Relaxed structures from a DFT study of OH adsorbed on Hf/N-terminated HfN(100)

They can include metastable forms and reference structures, such as a clean host or a free molecule. Learned potentials proposed many of the starting structures, and made any amorphous part.

A slab (HHf40N40O), relaxed in rev-vdW-DF2 with the first 40 atoms held:
82
Lattice="10.1277 0 0 0 10.1277 0 0 0 22.5" pbc="T T F"
N 0.01 0 6
Hf 5.074 0 6
N 3.048 1.013 6
Hf 8.112 1.013 6
Hf 1.023 2.026 6
N 6.087 2.026 6
Hf 4.061 3.038 6
N 9.125 3.038 6
N 2.035 4.051 6
Hf 7.099 4.051 6
Hf 0.01 5.064 6
N 5.074 5.064 6
Hf 3.048 6.077 6
N 8.112 6.077 6
N 1.023 7.089 6
Hf 6.087 7.089 6
N 4.061 8.102 6
Hf 9.125 8.102 6
Hf 2.035 9.115 6
N 7.099 9.115 6
Hf 0.01 0 8.265
N 5.074 0 8.265
Hf 3.048 1.013 8.265
N 8.112 1.013 8.265
N 1.023 2.026 8.265
Hf 6.087 2.026 8.265
N 4.061 3.038 8.265
Hf 9.125 3.038 8.265
Hf 2.035 4.051 8.265
N 7.099 4.051 8.265
N 0.01 5.064 8.265
Hf 5.074 5.064 8.265
N 3.048 6.077 8.265
Hf 8.112 6.077 8.265
Hf 1.023 7.089 8.265
N 6.087 7.089 8.265
Hf 4.061 8.102 8.265
N 9.125 8.102 8.265
N 2.035 9.115 8.265
Hf 7.099 9.115 8.265
Hf 8.125 1.036 10.523
Hf 0.999 2.039 10.525
Hf 4.061 3.039 10.53
Hf 7.124 4.038 10.528
Hf 10.125 5.04 10.523
Hf 3.046 6.079 10.53
Hf 6.085 7.085 10.529
N 4.061 8.102 10.546
Hf 9.125 8.102 10.529
Hf 2.038 9.118 10.529
Hf 5.077 10.126 10.53
N 0.01 0.003 10.556
N 3.04 1.018 10.558
N 6.089 2.026 10.556
N 9.125 3.038 10.602
N 2.033 4.051 10.556
N 5.083 5.059 10.559
N 8.113 6.074 10.556
N 1.018 7.081 10.559
N 7.104 9.123 10.559
Hf 3.053 1.008 12.706
Hf 6.074 2.02 12.706
Hf 2.048 4.055 12.707
Hf 5.069 5.068 12.709
Hf 8.109 6.09 12.706
Hf 1.028 7.095 12.706
Hf 4.061 8.102 12.709
Hf 7.095 9.109 12.707
Hf 0.013 10.116 12.707
N 8.108 1.007 12.801
N 1.025 2.022 12.81
N 7.098 4.054 12.818
N 0.016 5.069 12.801
N 5.077 -0.001 12.856
N 4.061 3.038 12.854
N 3.045 6.077 12.856
N 6.086 7.086 12.855
N 9.125 8.102 12.854
N 2.036 9.118 12.855
Hf 9.126 3.038 13.032
O 9.163 3.019 15.009
H 8.614 3.289 15.755

A slab (HHf40N40O), relaxed in rev-vdW-DF2 with the first 40 atoms held:
82
Lattice="10.1277 0 0 0 10.1277 0 0 0 22.5" pbc="T T F"
N 0.01 0 6
Hf 5.074 0 6
N 3.048 1.013 6
Hf 8.112 1.013 6
Hf 1.023 2.026 6
N 6.087 2.026 6
Hf 4.061 3.038 6
N 9.125 3.038 6
N 2.035 4.051 6
Hf 7.099 4.051 6
Hf 0.01 5.064 6
N 5.074 5.064 6
Hf 3.048 6.077 6
N 8.112 6.077 6
N 1.023 7.089 6
Hf 6.087 7.089 6
N 4.061 8.102 6
Hf 9.125 8.102 6
Hf 2.035 9.115 6
N 7.099 9.115 6
Hf 0.01 0 8.265
N 5.074 0 8.265
Hf 3.048 1.013 8.265
N 8.112 1.013 8.265
N 1.023 2.026 8.265
Hf 6.087 2.026 8.265
N 4.061 3.038 8.265
Hf 9.125 3.038 8.265
Hf 2.035 4.051 8.265
N 7.099 4.051 8.265
N 0.01 5.064 8.265
Hf 5.074 5.064 8.265
N 3.048 6.077 8.265
Hf 8.112 6.077 8.265
Hf 1.023 7.089 8.265
N 6.087 7.089 8.265
Hf 4.061 8.102 8.265
N 9.125 8.102 8.265
N 2.035 9.115 8.265
Hf 7.099 9.115 8.265
N 3.044 1.016 10.546
Hf 8.121 1.022 10.542
Hf 1.006 2.032 10.539
Hf 4.057 3.03 10.518
Hf 7.111 4.053 10.505
Hf 10.124 5.061 10.498
Hf 3.053 6.085 10.518
Hf 6.103 7.082 10.542
N 4.064 8.098 10.546
Hf 9.115 8.094 10.538
Hf 2.036 9.128 10.53
Hf 5.074 10.116 10.529
N 6.087 2.026 10.559
N 9.119 3.046 10.621
N 2.03 4.057 10.554
N 5.078 5.058 10.558
N 8.117 6.069 10.621
N 1.022 7.089 10.555
N 7.101 9.117 10.565
N 0.009 10.125 10.564
Hf 0.006 0.016 12.723
Hf 3.043 1.009 12.705
Hf 6.066 2.007 12.705
N 6.998 4.015 12.697
Hf 2.048 4.052 12.697
N 0.101 5.096 12.69
Hf 5.057 5.065 12.702
Hf 1.042 7.103 12.698
Hf 4.062 8.107 12.705
Hf 7.1 9.098 12.724
N 4.057 3.035 12.844
N 3.05 6.08 12.846
N 8.109 1.03 12.866
N 1.006 2.046 12.864
Hf 9.11 3.111 12.863
Hf 8.147 6.012 12.862
N 6.102 7.069 12.866
N 9.128 8.085 12.863
N 2.033 9.122 12.858
N 5.074 10.119 12.858
O 8.679 4.582 14.591
H 7.89 4.32 15.1
